Relaxed structures: Ir(111) on SnO2(100) (rutile structure)

The metal film is strained to fit the substrate, and the learned potential PET-MAD placed it. DFT then relaxed the substrate's upper half and the film's two nearest planes, with the rest of the film rigid.

The substrate's slab alone (40 O and 20 Sn atoms), relaxed in r2SCAN+rVV10:
60
Lattice="-4.746 0 0 0 -15.9872 0 0 0 28.5115" pbc="T T F"
O -4.074 -14.388 5.5
O -4.074 -11.191 5.5
O -4.074 -7.993 5.5
O -4.074 -4.796 5.5
O -4.074 -1.598 5.5
Sn -4.683 -12.789 6.531
Sn -4.683 -9.592 6.531
Sn -4.683 -6.394 6.531
Sn -4.683 -3.197 6.531
Sn -4.683 0 6.531
O -1.045 -14.388 7.392
O -1.045 -11.191 7.392
O -1.045 -7.993 7.392
O -1.045 -4.796 7.392
O -1.045 -1.599 7.392
O -3.343 -12.79 8.046
O -3.343 -9.592 8.046
O -3.343 -6.395 8.046
O -3.343 -3.197 8.046
O -3.343 0 8.046
Sn -2.374 -14.388 8.936
Sn -2.374 -11.191 8.936
Sn -2.374 -7.994 8.936
Sn -2.374 -4.796 8.936
Sn -2.374 -1.599 8.936
O -1.451 -12.79 9.857
O -1.451 -9.592 9.857
O -1.451 -6.395 9.857
O -1.451 -3.197 9.857
O -1.451 0 9.857
O -3.824 -14.389 10.387
O -3.824 -11.191 10.387
O -3.824 -7.994 10.387
O -3.824 -4.796 10.387
O -3.824 -1.599 10.387
Sn -0.001 -12.79 11.308
Sn -0.001 -9.592 11.308
Sn -0.001 -6.395 11.308
Sn -0.001 -3.197 11.308
Sn -0.001 0 11.308
O -0.97 -14.389 12.197
O -0.97 -11.191 12.197
O -0.97 -7.994 12.197
O -0.97 -4.796 12.197
O -0.97 -1.599 12.197
O -3.418 -12.79 12.85
O -3.418 -9.592 12.85
O -3.418 -6.395 12.85
O -3.418 -3.197 12.85
O -3.418 0 12.85
Sn -2.31 -14.389 13.711
Sn -2.31 -11.191 13.711
Sn -2.31 -7.994 13.711
Sn -2.31 -4.796 13.711
Sn -2.31 -1.599 13.711
O -1.703 -12.79 14.743
O -1.703 -9.592 14.743
O -1.703 -6.395 14.743
O -1.703 -3.198 14.743
O -1.703 0 14.743

The strained film alone (48 Ir atoms), relaxed in r2SCAN+rVV10:
48
Lattice="-4.746 0 0 0 -15.9872 0 0 0 28.5115" pbc="T T F"
Ir -2.506 -15.547 16.973
Ir -0.133 -14.215 16.973
Ir -2.506 -12.883 16.973
Ir -0.133 -11.55 16.973
Ir -2.506 -10.218 16.973
Ir -0.133 -8.886 16.973
Ir -2.506 -7.553 16.973
Ir -0.133 -6.221 16.973
Ir -2.506 -4.889 16.973
Ir -0.133 -3.557 16.973
Ir -2.506 -2.224 16.973
Ir -0.133 -0.892 16.973
Ir -4.071 -15.544 19.154
Ir -1.698 -14.211 19.154
Ir -4.071 -12.879 19.154
Ir -1.698 -11.547 19.154
Ir -4.071 -10.214 19.154
Ir -1.698 -8.882 19.154
Ir -4.071 -7.55 19.154
Ir -1.698 -6.218 19.154
Ir -4.071 -4.885 19.154
Ir -1.698 -3.553 19.154
Ir -4.071 -2.221 19.154
Ir -1.698 -0.889 19.154
Ir -0.894 -15.544 21.335
Ir -3.267 -14.211 21.335
Ir -0.894 -12.879 21.335
Ir -3.267 -11.547 21.335
Ir -0.894 -10.215 21.335
Ir -3.267 -8.882 21.335
Ir -0.894 -7.55 21.335
Ir -3.267 -6.218 21.335
Ir -0.894 -4.885 21.335
Ir -3.267 -3.553 21.335
Ir -0.894 -2.221 21.335
Ir -3.267 -0.889 21.335
Ir -2.476 -15.544 23.549
Ir -0.103 -14.211 23.549
Ir -2.476 -12.879 23.549
Ir -0.103 -11.547 23.549
Ir -2.476 -10.214 23.549
Ir -0.103 -8.882 23.549
Ir -2.476 -7.55 23.549
Ir -0.103 -6.218 23.549
Ir -2.476 -4.885 23.549
Ir -0.103 -3.553 23.549
Ir -2.476 -2.221 23.549
Ir -0.103 -0.889 23.549
